Relaxed structures: IrSc on amorphous SiO2

The learned potential PET-MAD made the oxide and the electrode by melting and quenching. DFT then relaxed the atoms toward forces of 0.1 eV/Å.

A periodic stack of oxide and electrode (Ir31O68Sc31Si34), relaxed in r2SCAN:
164
Lattice="10.5 0 0 0 10.5 0 0 0 25.197" pbc="T T T"
O 1.784 6.316 0.166
O 6.422 8.331 0.227
O 8.815 9.535 0.232
O 8.293 3.776 0.389
Si 5.012 9.156 0.378
Si 2.841 3.014 0.853
O 6.468 1.901 0.971
Si 7.804 8.581 1.047
O 1.673 8.818 1.178
Si 7.793 2.675 1.51
O 8.62 7.227 1.516
O 2.123 1.809 1.653
O 8.99 1.611 1.812
O 4.801 9.565 1.937
O 3.436 4.038 1.962
O 7.314 9.163 2.485
Si 1.402 9.257 2.717
O 10.403 9.931 2.687
O 7.329 3.321 2.951
Si 9.643 0.835 3.1
Si 8.733 6.882 3.085
Si 1.909 1.527 3.225
Si 5.841 9.404 3.168
O 2.311 10.454 3.396
Si 3.469 4.023 3.574
O 9.798 5.712 3.633
O 1.801 7.906 3.556
O 0.375 1.757 3.679
O 7.306 6.48 3.763
O 5.226 8.185 4.037
O 2.718 2.648 4.11
O 4.99 3.939 4.074
O 2.666 5.344 4.065
O 6.024 0.127 4.159
O 8.555 0.734 4.247
O 9.403 7.966 4.169
Si 6.503 3.41 4.349
Si 2.249 6.795 4.65
Si 9.949 6.653 5.018
Si 7.242 0.552 5.262
O 6.558 2.138 5.367
O 7.131 4.475 5.39
Si 7.284 6.061 5.353
O 0.928 6.689 5.641
O 3.431 7.244 5.638
Si 4.93 7.882 5.592
O 8.748 6.315 6.064
O 6.064 6.806 6.099
Sc 1.434 2.671 6.712
O 4.973 9.05 6.66
Sc 5.877 2.426 7.629
Sc 3.502 10.272 7.572
Sc 8.828 0.068 7.876
Sc 1.355 7.431 8.305
Ir 3.266 2.365 8.418
Sc 8.834 4.128 8.418
Ir 1.083 4.482 8.577
Sc 3.797 4.9 8.633
Sc 5.919 8.373 8.593
Ir 0.08 1.934 8.742
Ir 1.083 10.137 8.776
Ir 7.64 1.724 9.342
Ir 5.316 0.352 9.368
Ir 6.305 4.367 9.419
Ir 9.704 8.398 9.575
Ir 3.455 8.604 9.77
Ir 7.704 6.64 9.952
Sc 2.821 0.774 10.402
Sc 10.212 5.884 10.364
Ir 5.02 6.607 10.355
Ir 7.394 9.53 10.396
Ir 2.431 6.312 10.459
Sc 9.567 0.49 10.868
Ir 9.646 3.293 10.895
Sc 1.733 3.591 10.998
Sc 5.868 2.028 11.353
Ir 4.308 4.099 11.397
Sc 1.28 8.712 11.454
Sc 7.115 4.883 11.957
Sc 4.677 9.533 11.957
Ir 6.459 7.649 12.226
Sc 9.087 7.8 12.261
Ir 3.45 1.563 12.822
Ir 8.176 2.544 12.789
Ir 1.262 6.351 12.79
Sc 4.061 6.271 12.912
Sc 7.423 10.195 13.177
Sc 0.681 1.704 13.376
Ir 9.963 9.933 13.4
Sc 9.986 4.636 13.512
Ir 2.188 3.915 13.774
Sc 4.713 3.617 14.053
Ir 6.031 1.541 14.2
Ir 7.893 6.405 14.208
Ir 2.867 7.774 14.643
Sc 5.664 8.101 14.815
Ir 4.266 10.277 14.82
Sc 0.054 7.544 14.945
Ir 1.593 10.05 14.877
Ir 8.677 1.442 15.169
Sc 7.509 3.844 15.307
Ir 5.225 5.651 15.49
Ir 8.236 9.025 15.486
Ir 0.258 2.866 15.668
Sc 2.36 5.446 15.754
Sc 2.636 1.709 15.932
Ir 9.793 5.213 16.048
Sc 6.565 0.282 16.437
Sc 10.152 10.495 16.632
Sc 7.755 6.728 16.755
Sc 3.129 9.261 16.864
O 2.951 0.704 17.952
O 7.726 0.916 19.011
Si 4.666 8.956 19.123
O 9.905 9.81 19.059
O 3.042 3.013 19.186
O 4.787 5.067 19.239
Si 2.776 1.415 19.378
O 5.544 10.434 19.367
O 5.622 2.638 19.488
O 5.614 7.617 19.579
O 1.262 1.1 19.886
Si 6.348 1.268 19.878
Si 4.378 3.629 19.867
Si 8.521 10.298 19.883
Si 5.207 6.238 20.288
Si 0.303 10.434 20.353
O 3.671 9.029 20.492
O 7.568 9.18 20.564
O 3.688 1.074 20.726
O 9.447 0.517 21.047
O 6.436 5.596 21.211
O 3.907 6.383 21.29
O 0.921 9.301 21.318
O 7.016 1.531 21.369
O 4.062 3.816 21.469
Si 3.938 10.19 21.572
Si 6.825 9.033 22.041
O 5.485 9.991 22.116
Si 3.756 5.157 22.356
O 6.267 7.638 22.598
Si 7.452 2.08 22.838
Si 6.393 6.038 22.797
O 2.827 10.241 22.785
O 8.35 3.433 22.881
Si 1.355 9.538 22.874
O 8.115 9.27 22.983
O 2.294 5.139 23.058
O 5.004 5.402 23.408
O 6.039 2.287 23.6
O 0.107 10.303 23.602
O 1.55 8.198 23.737
O 8.329 1.127 23.821
O 7.654 5.69 23.762
Si 9.018 10.183 23.944
Si 8.669 4.454 24.123
O 10.225 4.987 24.106
Si 1.341 5.076 24.386
O 5.13 0.07 24.796
Si 5.424 1.659 24.948
O 3.819 8.182 25.08
O 4.036 2.439 25.161
O 1.719 3.71 25.151
Si 2.221 7.872 25.177

A periodic stack of oxide and electrode (Ir31O68Sc31Si34), relaxed in r2SCAN:
164
Lattice="10.5 0 0 0 10.5 0 0 0 26.3032" pbc="T T T"
O 1.254 5.883 0.02
O 2.674 3.692 0.509
O 5.592 8.908 0.676
Si 6.995 8.147 0.844
O 10.237 7.81 1.149
Si 4.513 10.014 1.127
O 8.108 9.212 1.31
Si 0.611 6.465 1.397
O 3.266 9.151 1.724
Si 2.556 3.017 1.998
O 10.198 5.278 2.048
O 6.843 6.97 1.978
Si 9.522 8.966 2.047
O 5.208 0.588 2.11
O 1.785 1.562 2.063
O 10.281 10.39 2.114
O 1.769 6.994 2.41
O 3.987 2.775 2.659
O 4.312 6.887 2.714
Si 3.045 7.904 2.734
O 10.041 2.563 2.814
Si 0.411 1.174 2.861
O 1.716 4.003 2.965
Si 0.101 4.088 3.098
Si 5.802 7.266 3.173
Si 4.848 1.583 3.334
O 5.88 8.908 3.542
O 9.305 8.412 3.551
O 6.067 2.328 4.067
O 2.916 8.606 4.197
O 4.03 0.629 4.409
O 0.625 0.717 4.438
O 10.184 4.527 4.568
O 6.172 6.906 4.735
O 7.567 4.414 4.783
Si 9.101 8.215 5.142
Si 6.215 8.519 5.112
Si 3.58 9.758 5.118
Si 6.202 3.564 5.169
O 4.902 4.479 5.366
Si 8.916 5.009 5.456
O 9.033 6.65 5.48
O 7.686 8.944 5.597
O 4.869 9.04 5.939
O 10.307 9.058 5.878
Si 0.709 10.443 5.867
O 2.345 10.118 6.149
O 6.359 2.921 6.646
O 9.148 4.361 6.918
O 0.353 0.681 7.255
Sc 4.799 4.53 7.405
Sc 4.647 7.91 8.173
Sc 2.489 0.381 8.381
Sc 6.201 2.02 8.379
Si 8.563 4.788 8.438
Sc 9.708 9.466 8.736
Ir 6.559 5.922 8.935
Sc 10.063 1.997 8.955
Ir 9.072 6.914 9.122
Ir 3.81 2.808 9.212
Ir 5.087 10.235 9.215
Sc 1.274 6.441 9.288
Ir 7.022 8.487 9.35
Ir 7.736 0.621 9.75
Ir 3.726 5.773 9.702
Ir 2.678 8.694 9.896
Ir 8.13 3.315 10.146
Ir 1.08 0.343 10.562
Sc 5.605 4.141 10.764
Ir 0.089 8.133 10.916
Ir 10.097 5.138 11.035
Sc 3.939 0.931 11.123
Sc 2.151 3.878 11.214
Sc 7.785 6.722 11.3
Sc 4.669 7.846 11.334
Ir 10.3 2.399 11.554
Ir 6.509 9.67 11.599
Sc 9.164 10.274 11.785
Ir 6.53 1.84 11.922
Ir 2.107 6.511 12.035
Sc 2.001 9.341 12.639
Ir 4.352 5.447 12.685
Ir 2.065 1.653 12.876
Sc 8.182 3.846 12.93
Sc 10.239 6.603 13.352
Ir 4.71 10.286 13.436
Sc 4.443 2.894 13.572
Ir 0.407 3.993 13.556
Ir 6.629 5.89 13.598
Sc 7.428 8.5 13.823
Ir 9.996 9.254 14.064
Sc 6.981 1.098 14.345
Sc 10.266 1.416 14.388
Sc 2.46 5.301 14.68
Sc 4.497 7.727 14.707
Ir 1.803 7.86 14.793
Ir 2.021 2.725 15.484
Sc 3.045 0.13 15.587
Sc 9.776 4.533 15.788
Ir 5.012 2.05 15.976
Sc 6.274 4.509 15.959
Ir 7.251 7.059 16.048
Ir 9.791 7.235 16.012
Ir 5.899 9.711 15.991
Ir 8.244 2.139 16.318
Ir 0.686 9.813 16.374
Sc 8.633 9.793 16.483
Ir 4.033 6.219 16.721
Sc 0.408 1.738 17.322
Sc 1.579 7.506 17.341
Sc 3.519 3.73 17.388
Sc 5.743 7.948 17.946
Sc 6.154 0.824 17.963
O 0.606 2.974 19.192
O 6.131 9.36 19.494
O 4.871 0.972 19.848
Si 3.998 2.434 19.95
O 8.704 4.14 19.952
O 6.131 5.372 19.993
O 0.235 8.197 20.017
O 0.419 0.556 20.228
Si 10.294 4.04 20.208
O 0.385 5.554 20.346
O 8.507 6.64 20.534
Si 1.056 2.016 20.569
Si 7.67 5.25 20.578
Si 5.392 10.133 20.684
O 2.623 1.934 20.839
Si 10.095 6.904 20.812
Si 0.317 9.592 20.924
O 4.952 3.164 21.121
O 4.168 9.266 21.336
Si 5.54 4.619 21.397
O 0.238 3.118 21.486
O 9.39 9.549 21.728
O 6.349 0.14 21.914
O 1.6 9.409 21.882
O 7.084 4.672 22.02
O 4.444 5.416 22.252
O 10.194 7.235 22.423
Si 3.042 8.983 22.469
O 3.005 7.431 22.942
Si 9.229 8.461 22.954
O 0.135 1.32 23.247
O 7.774 7.78 23.157
Si 6.441 0.355 23.519
Si 3.962 6.264 23.541
O 3.353 9.837 23.788
O 7.939 0.907 23.931
O 5.166 1.26 24.014
O 5.323 6.942 24.133
Si 9.513 0.556 24.228
O 9.634 9.408 24.23
Si 6.623 7.883 24.308
O 6.203 9.443 24.283
O 2.478 1.642 24.542
Si 0.913 2.046 24.548
Si 3.759 0.656 24.613
O 3.167 5.318 24.622
O 0.999 3.661 24.801
O 10.273 1.283 25.527
Si 2.044 4.64 25.625
O 7.328 7.494 25.713
O 3.965 0.322 26.163

A periodic stack of oxide and electrode (Ir31O68Sc31Si34), relaxed in r2SCAN:
164
Lattice="10.5 0 0 0 10.5 0 0 0 26.5768" pbc="T T T"
Si 2.557 5.28 0.031
Si 1.165 9.377 0.278
O 1.031 5.416 0.609
Si 10.4 6.594 0.652
O 0.695 7.974 0.876
O 3.525 4.484 1.086
Si 3.744 2.86 1.174
O 5.716 8.291 1.307
Si 1.047 1.529 1.428
O 1.293 10.428 1.496
O 2.404 2.272 1.86
O 9.312 6.504 1.853
O 5.056 2.372 2
O 6.505 0.101 2.404
O 10.331 1.94 2.401
Si 6.227 9.011 2.676
Si 5.938 1.497 3.063
O 7.588 8.2 3.123
Si 8.732 7.051 3.266
O 7.127 2.349 3.748
O 5.065 8.985 3.842
Si 10.385 2.302 3.969
O 10.091 3.897 4.125
O 8.164 5.756 4.083
O 9.997 7.597 4.163
O 5.022 1.039 4.328
O 1.364 1.89 4.455
O 9.305 1.526 4.887
Si 9.022 4.734 5.008
O 3.964 4.917 5
O 1.81 6.46 4.954
Si 4.584 10.11 4.952
O 2.996 10.399 5.236
Si 7.755 2.017 5.291
Si 0.334 6.974 5.404
Si 2.152 1.239 5.697
O 8.108 3.686 5.846
Si 3.17 6.142 5.779
O 9.937 5.688 6.005
O 3.068 2.483 6.269
Si 3.904 3.881 6.307
O 3.829 7.469 6.411
O 5.228 9.678 6.397
O 0.488 7.84 6.727
O 1.122 0.723 6.811
O 5.279 3.61 6.992
O 2.992 5.1 7.119
Si 4.487 8.654 7.582
Sc 7.014 3.167 7.83
Sc 1.341 9.359 7.867
Sc 7.362 9.812 8.059
Sc 10.171 1.383 8.2
Sc 10.245 6.453 8.305
Sc 3.394 6.253 8.952
Ir 5.756 8.074 9.409
Ir 9.583 9.437 9.408
Sc 3.243 2.234 9.521
Ir 3.397 9.365 9.532
Ir 7.926 1.373 9.598
Ir 8.085 7.257 9.577
Ir 8.197 4.639 9.712
Ir 1.375 0.622 10.132
Ir 10.29 3.098 10.079
Ir 1.133 7.792 10.094
Ir 5.768 3.129 10.228
Ir 1.245 5.128 10.188
Sc 5.664 0.452 10.54
Ir 3.635 4.629 10.989
Sc 6.133 5.721 11.314
Sc 9.847 0.521 11.565
Sc 9.672 6.066 11.571
Sc 7.683 8.682 11.839
Ir 3.359 0.388 11.859
Sc 8.029 3.126 11.904
Sc 3.015 7.204 11.926
Ir 4.976 8.76 11.909
Sc 1.425 2.844 12.165
Ir 0.02 8.487 12.427
Sc 4.807 2.579 12.594
Ir 7.51 0.754 12.752
Ir 1.51 5.408 13.054
Ir 4.351 5.056 13.44
Ir 8.402 6.936 13.838
Sc 2.054 9.575 13.876
Ir 10.136 1.812 13.995
Ir 6.921 4.706 13.959
Sc 5.704 7.333 14.059
Sc 5.361 10.46 14.104
Ir 2.504 1.578 14.267
Sc 9.808 4.382 14.345
Sc 9.169 9.825 14.457
Ir 3.063 6.815 14.897
Sc 0.407 7.129 14.88
Sc 7.515 2.288 15.028
Ir 4.907 2.924 15.249
Sc 2.357 4.035 15.21
Ir 7.152 8.897 15.837
Ir 0.75 0.55 16.019
Ir 5.045 5.458 16.148
Sc 7.653 6.14 16.29
Ir 2.221 8.812 16.51
Ir 5.942 0.699 16.56
Sc 3.308 0.89 16.663
Ir 0.064 5.179 16.656
Sc 4.893 8.357 16.857
Ir 8.469 0.438 17.118
Sc 10.219 2.617 17.193
Sc 2.574 6.278 17.342
Sc 10.405 9.272 17.716
Sc 5.658 3.301 17.754
Si 9.069 0.945 19.241
O 9.97 2.497 19.459
O 6.01 2.697 19.603
O 10.213 10.197 19.803
O 10.493 7.575 20.232
O 0.579 4.856 20.332
O 8.01 1.088 20.472
O 5.488 0.259 20.637
Si 6.463 1.6 20.656
Si 10.31 3.442 20.756
Si 10.331 9.053 20.977
Si 0.6 6.304 21.101
O 2.105 6.793 21.513
O 3.781 8.909 21.621
O 0.746 2.538 21.742
O 9.051 3.947 21.695
O 8.937 9.057 21.742
O 1.143 9.176 21.945
Si 5.069 9.854 21.914
O 6.406 2.151 22.207
Si 2.455 8.224 22.246
O 6.33 8.894 22.315
O 10.203 6.146 22.451
Si 7.834 9.036 22.9
Si 9.443 4.82 23.039
O 4.705 0.391 23.125
Si 0.706 2.516 23.368
Si 5.5 1.785 23.483
O 7.932 10.402 23.74
O 4.551 3.051 23.827
O 0.025 3.918 23.849
O 2.701 7.946 23.825
O 8.206 7.832 23.884
O 10.32 1.309 23.963
O 2.162 2.258 23.977
O 8.254 5.277 24.042
Si 3.287 3.027 24.828
O 6.279 1.497 24.881
Si 8.246 6.646 24.952
Si 7.415 0.407 25.187
O 2.656 4.463 25.21
Si 3.309 8.055 25.325
O 4.895 8.321 25.297
Si 10.155 0.953 25.528
O 9.611 6.613 25.819
O 0.065 9.905 25.784
O 8.617 1.155 25.958
O 7.004 6.915 25.971
O 2.585 9.27 26.098
O 6.993 9.62 26.064
O 3.754 2.309 26.215
O 3.094 6.745 26.239
Si 6.149 8.268 26.315
O 0.596 1.886 26.478

A periodic stack of oxide and electrode (Ir31O68Sc31Si34), relaxed in r2SCAN:
164
Lattice="10.5 0 0 0 10.5 0 0 0 25.4646" pbc="T T T"
Si 7.078 3.935 0.117
O 3.152 8.605 0.118
O 5.803 4.914 0.245
O 10.204 2.586 0.642
Si 4.314 5.301 0.738
O 8.41 4.577 0.765
O 6.797 2.57 0.932
O 8.181 9.014 1.016
O 2.243 2.122 1.122
O 0.436 5.029 1.288
Si 9.742 3.939 1.411
O 4.274 6.707 1.552
Si 3.156 7.884 1.592
O 3.743 4.173 1.727
O 1.702 7.255 1.914
O 4.628 1.698 2.024
Si 3.344 2.673 2.152
O 9.547 7.05 2.209
Si 0.487 6.294 2.306
Si 6.139 2.167 2.35
Si 8.89 8.515 2.377
O 3.477 8.961 2.732
O 10.136 9.424 2.85
O 7.079 1.045 3.049
O 9.512 3.689 3.007
O 5.996 3.417 3.412
O 7.754 8.678 3.535
O 0.929 0.959 3.613
O 2.785 2.734 3.672
O 0.62 5.634 3.796
O 7.047 6.217 3.786
Si 3.977 9.213 4.25
Si 10.46 10.296 4.161
Si 10.203 4.382 4.322
O 4.424 0.25 4.397
Si 6.763 7.728 4.367
O 5.256 8.211 4.471
Si 7.658 1.015 4.581
Si 1.644 2.043 4.585
O 9.116 0.45 4.726
Si 6.255 3.282 5.02
O 7.692 2.541 5.126
O 0.608 3.244 5.055
O 9.048 5.05 5.276
Si 7.577 5.697 5.258
O 2.862 8.962 5.371
O 0.46 9.556 5.52
O 6.68 0.188 5.555
O 5.133 2.38 5.731
Si 5.144 0.737 5.792
O 6.413 4.697 5.785
O 2.038 1.186 5.91
O 7.354 7.242 5.9
Si 1.913 9.797 6.471
O 4.515 0.119 7.067
Sc 9.697 9.698 7.621
Sc 1.176 1.976 7.796
Sc 3.961 5.194 8.168
Sc 7.062 7.717 8.303
Sc 1.092 6.816 8.659
Ir 1.612 9.571 8.702
Sc 4.074 10.495 8.983
Ir 9.414 1.982 9.079
Ir 1.373 4.159 9.156
Ir 7.844 10.412 9.245
Sc 9.031 5.074 9.262
Ir 3.469 7.551 9.446
Ir 3.84 3.052 9.628
Ir 9.37 7.864 9.584
Sc 6.555 3.107 9.678
Ir 5.657 5.855 9.932
Ir 5.747 8.727 10.177
Ir 1.679 1.6 10.262
Sc 10.149 10.416 10.71
Ir 5.773 0.921 10.765
Sc 2.87 5.127 11.035
Ir 0.067 5.861 11.206
Sc 10.28 3.108 11.345
Sc 7.416 7.077 11.499
Sc 1.683 8.038 11.504
Ir 7.839 4.347 11.625
Ir 2.895 10.323 11.58
Ir 7.74 9.744 11.754
Ir 4.313 7.183 11.938
Sc 3.95 2.189 12.12
Ir 9.634 8.006 12.461
Sc 7.438 1.815 12.706
Sc 5.261 9.667 12.752
Ir 1.327 4.077 13.149
Sc 5.682 4.95 13.051
Sc 1.468 0.957 13.503
Ir 9.557 10.489 13.566
Sc 9.377 5.484 13.718
Ir 2.998 8.887 13.893
Sc 2.77 6.283 14.004
Ir 9.802 2.704 14.315
Ir 3.5 3.624 14.334
Ir 5.245 7.38 14.459
Sc 7.618 8.729 14.562
Sc 0.433 8.385 14.717
Ir 5.607 2.381 15.116
Ir 7.799 0.982 15.265
Ir 7.097 6.008 15.423
Ir 5.337 10.278 15.366
Sc 1.022 4.181 15.758
Sc 7.979 3.604 15.944
Ir 2.039 10.016 16.111
Sc 10.324 0.909 16.25
Sc 4.812 4.895 16.216
Sc 3.489 1.558 16.344
Ir 9.833 6.266 16.344
Ir 1.93 6.756 16.433
Sc 4.05 8.338 16.601
Ir 9.06 9.126 16.715
Sc 6.942 0.001 17.368
Sc 7.903 7.005 17.689
Sc 0.745 8.538 17.953
O 4.681 4.168 18.368
O 2.411 2.402 19.28
O 7.27 3.188 19.296
O 10.079 3.349 19.483
Si 3.466 3.687 19.473
Si 5.889 4.056 19.573
O 2.178 4.66 19.839
O 8.917 1.065 20.028
Si 1.162 3.331 19.968
Si 8.671 2.695 20.063
O 6.27 5.574 20.053
O 10.416 9.151 20.119
O 8.307 7.099 20.192
O 4.71 3.447 20.567
Si 9.417 8.058 20.927
Si 9.629 10.446 20.955
Si 7.099 6.442 21.142
O 1.016 2.926 21.541
O 8.333 3.014 21.611
O 8.598 9.33 21.596
O 6.337 7.656 21.887
O 10.17 7.158 22.037
O 10.462 0.556 22.207
O 7.735 5.495 22.265
O 1.984 5.015 22.619
Si 8.357 4.1 22.803
Si 0.937 3.816 22.881
O 9.911 4.3 23.181
O 2.916 7.356 23.204
O 4.564 9.368 23.184
Si 5.937 8.436 23.259
Si 10.465 7.54 23.605
O 0.739 8.961 23.572
Si 0.155 10.451 23.719
Si 2.305 6.008 23.831
O 7.437 3.611 24.03
O 7.036 9.294 24.023
O 1.484 3.181 24.248
Si 3.839 8.261 24.163
O 5.255 7.409 24.347
O 0.847 6.463 24.402
O 9.073 7.727 24.394
O 9.248 10.399 24.503
O 1.136 0.751 24.685
Si 8.367 9.108 24.885
O 3.279 5.412 24.955
Si 1.133 2.168 25.449

A periodic stack of oxide and electrode (Ir31O68Sc31Si34), relaxed in r2SCAN:
164
Lattice="10.5 0 0 0 10.5 0 0 0 26.2978" pbc="T T T"
Si 0.746 6.21 0.052
O 1.395 1.978 0.256
Si 0.436 3.296 0.436
O 4.699 8.203 0.557
O 0.977 4.771 0.782
O 7.262 9.84 0.806
O 0.918 9.911 0.763
Si 5.596 5.282 1.243
O 0.436 7.329 1.181
O 6.903 6.304 1.502
O 9.857 2.94 1.607
O 4.186 5.965 1.671
Si 1.128 8.657 1.782
Si 4.096 7.583 1.907
O 2.646 8.231 2.102
O 6.144 4.269 2.437
Si 7.517 10.11 2.401
O 9.052 0.156 2.492
Si 7.289 5.398 2.833
O 8.786 4.882 2.988
O 6.436 0.637 3.088
Si 9.63 3.513 3.104
O 0.5 9.11 3.206
O 4.933 7.923 3.251
O 7.389 8.773 3.358
Si 10.274 0.007 3.568
O 0.927 1.193 3.687
O 0.575 3.808 3.796
O 8.909 2.469 4.094
O 6.906 6.276 4.13
Si 6.315 7.794 4.087
Si 6.012 1.044 4.624
O 5 2.31 4.679
Si 1.096 2.525 4.656
O 9.562 0.016 5.024
O 2.551 2.934 5.174
O 5.257 10.328 5.419
O 7.305 1.412 5.495
Si 8.962 1.497 5.491
O 6.024 7.944 5.703
Si 4.045 2.921 5.837
O 0.079 2.282 5.944
O 4.552 4.332 6.489
Si 5.513 9.267 6.673
O 8.915 1.183 7.18
O 3.931 2.008 7.182
Sc 5.273 6.149 7.256
O 7.028 9.812 7.371
Sc 0.992 5.523 8.062
Si 7.583 0.774 8.172
Sc 10.448 2.201 8.196
Sc 3.292 0.485 8.327
Sc 10.149 9.354 8.313
Ir 4.197 8.312 8.378
Sc 4.301 3.557 8.69
Ir 9.163 6.926 9.149
Sc 6.825 8.549 9.059
Ir 1.642 8.015 9.245
Ir 6.892 5.492 9.368
Ir 3.215 5.945 9.351
Ir 9.378 4.347 9.451
Ir 1.727 3.401 9.732
Ir 1.234 0.652 9.939
Ir 8.911 0.338 10.105
Sc 6.584 1.751 10.419
Ir 3.775 1.757 10.683
Sc 0.641 5.967 10.895
Sc 3.547 9.503 10.92
Sc 5.182 6.764 10.955
Sc 8.901 8.422 11.157
Ir 5.626 3.991 11.265
Ir 6.41 9.678 11.414
Sc 10.263 2.676 11.482
Ir 0.871 8.864 11.504
Sc 2.967 4.332 11.847
Sc 8.058 5.449 11.87
Ir 2.665 6.929 12.584
Ir 0.162 0.386 12.904
Sc 4.844 0.827 13.202
Ir 7.314 7.608 13.237
Ir 4.76 8.674 13.15
Ir 0.242 4.707 13.261
Sc 8.141 10.399 13.321
Sc 6.878 3.168 13.628
Sc 10.121 7.454 13.716
Ir 4.181 3.292 13.878
Sc 5.027 6.011 13.921
Sc 2.255 9.284 13.97
Ir 9.372 2.573 14.176
Sc 1.703 2.356 14.349
Ir 8.468 5.184 14.643
Sc 1.92 5.805 14.838
Ir 6.97 1.063 15.269
Ir 8.664 8.618 15.479
Sc 10.158 0.314 15.615
Sc 5.786 9.218 15.706
Ir 5.874 4.338 15.787
Ir 6.699 6.812 15.781
Ir 3.674 7.71 15.784
Ir 0.882 8.241 15.97
Ir 2.442 0.355 16.158
Ir 0.014 4.014 16.177
Sc 4.728 1.865 16.261
Ir 3.209 4.024 16.326
Sc 7.922 3.296 16.702
Sc 9.779 6.511 16.926
Ir 2.284 6.161 17.527
Sc 1.713 2.397 17.64
Sc 4.981 5.998 17.715
Sc 2.568 8.813 18.017
Si 10.008 4.072 18.429
O 8.351 3.993 18.919
O 10.306 5.55 19.058
O 6.258 5.704 19.173
O 0.425 3.006 19.376
Si 1.285 6.169 19.664
Si 7.406 4.979 19.986
O 2.491 9.111 19.982
O 1.867 1.091 20.358
O 2.262 5.143 20.544
O 8.366 6.075 20.742
O 9.049 8.754 20.677
Si 0.697 2.15 20.755
O 9.819 1.25 20.873
O 0.459 6.977 20.877
O 6.706 3.939 21.043
Si 1.994 10.107 21.104
Si 9.394 7.237 21.279
Si 9.505 10.178 21.387
O 0.53 9.811 21.816
O 1.378 3.139 21.883
O 4.11 3.599 21.876
Si 2.6 4.298 21.883
Si 5.726 3.395 22.218
O 8.184 10.426 22.292
O 2.909 10.23 22.447
O 6.207 1.831 22.519
O 9.211 7.245 22.907
Si 7.507 1.093 23.181
O 2.52 5.342 23.15
O 8.695 2.19 23.447
O 6.035 4.203 23.574
O 1.972 8.036 23.564
Si 2.41 9.596 23.858
Si 2.696 6.661 24.085
O 4.257 7.038 24.367
Si 8.85 7.021 24.476
O 1.29 0.044 24.573
O 7.255 0.427 24.653
O 7.628 5.951 24.67
Si 6.808 4.572 24.932
O 6.172 8.684 24.869
O 3.66 9.552 24.887
Si 9.014 2.466 25.009
O 8.626 8.506 25.156
O 10.242 3.479 25.268
O 10.079 6.316 25.254
Si 4.674 8.344 25.251
O 7.7 3.317 25.511
Si 7.391 9.524 25.5
O 2.142 6.432 25.584
O 9.617 1.067 25.708
Si 0.688 0.6 25.978
O 5.62 4.771 26.033
